Relaxed surfaces of SnSc3Co8 (R3m)

Miller indices refer to the conventional cell with roughly a = 4.9 Å, c = 23.9 Å. A slab's termination, or an adsorbate's site, needn't be the most stable one. Unless it was free, the lattice is the bulk crystal's, which may come from another functional.

A (0001) slab (16 Co, 6 Sc and 2 Sn atoms, net moment 22.4 μB), relaxed in r2SCAN with the first 8 atoms held:
24
Lattice="4.8538 0 0 -2.3572 4.243 0 0 0 29.4354" pbc="T T F"
Sc 2.23 1.544 12.989
Co 4.616 0.14 13.44
Sn -0.191 2.969 13.951
Co 0.964 0.869 15.484
Co 3.379 0.868 15.487
Co 2.206 2.978 15.484
Sc -0.268 3.014 16.928
Co 2.132 1.601 17.471
Co 1.136 2.188 7.505
Co 2.408 0.086 7.577
Co 3.591 2.096 7.577
Sc 4.753 0.059 8.799
Co -0.073 2.899 9.452
Sc 2.304 1.5 9.973
Co -0.16 1.525 11.446
Co 1.086 3.642 11.446
Co -1.353 3.652 11.443
Sc 4.517 0.198 18.004
Co 2.131 0.172 19.468
Co 0.945 2.3 19.477
Co 3.381 2.297 19.468
Sc 4.603 0.147 21.065
Co -0.22 2.986 21.412
Sn 2.171 1.578 21.925

A (01-15) slab (32 Co, 12 Sc and 4 Sn atoms, net moment 45.1 μB), relaxed in r2SCAN with the first 18 atoms held:
48
Lattice="4.8538 0 0 -2.3092 10.7946 0 0 0 27.3417" pbc="T T F"
Sn 2.688 5.122 11.811
Co 2.721 9.663 12.022
Sc 0.266 3.454 12.229
Co 1.47 0.862 12.789
Co 3.89 0.869 12.801
Co 0.291 6.27 12.828
Sc 0.342 9.108 13.406
Co 2.734 2.853 13.576
Sc 2.764 7.368 13.766
Co -0.882 4.862 14.4
Co 1.532 4.861 14.398
Co -2.025 10.247 14.38
Sn 0.331 2.288 14.969
Co 0.364 6.829 15.18
Sc 2.763 0.62 15.387
Co 1.657 8.822 15.947
Co 2.788 3.436 15.986
Co -0.776 8.83 15.959
Sc 0.135 2.411 7.578
Co 0.251 5.26 8.211
Co -0.933 10.657 8.31
Co 1.466 10.668 8.317
Sn 0.259 8.018 8.475
Co 2.578 1.817 8.843
Sc 2.69 6.285 9.001
Co 2.691 9.046 9.536
Co 1.438 3.751 9.606
Co 3.864 3.753 9.583
Sc 0.162 1.167 10.27
Co 0.254 5.728 10.481
Sc 0.264 10.151 10.607
Co 2.643 2.324 11.245
Co -0.965 7.708 11.199
Co 1.51 7.704 11.189
Sc 2.829 6.266 16.527
Co -1.944 10.77 16.726
Sc 0.405 4.511 16.921
Co 0.435 7.455 17.484
Co 1.623 2.033 17.637
Co 4.003 2.028 17.616
Co 2.849 3.965 18.371
Sn 0.47 10.373 18.446
Sc 2.889 8.559 18.508
Co 0.361 0.619 19.004
Co -0.791 5.872 18.989
Co 1.657 5.87 18.983
Sc 0.44 3.479 19.695
Co 0.451 7.708 19.706
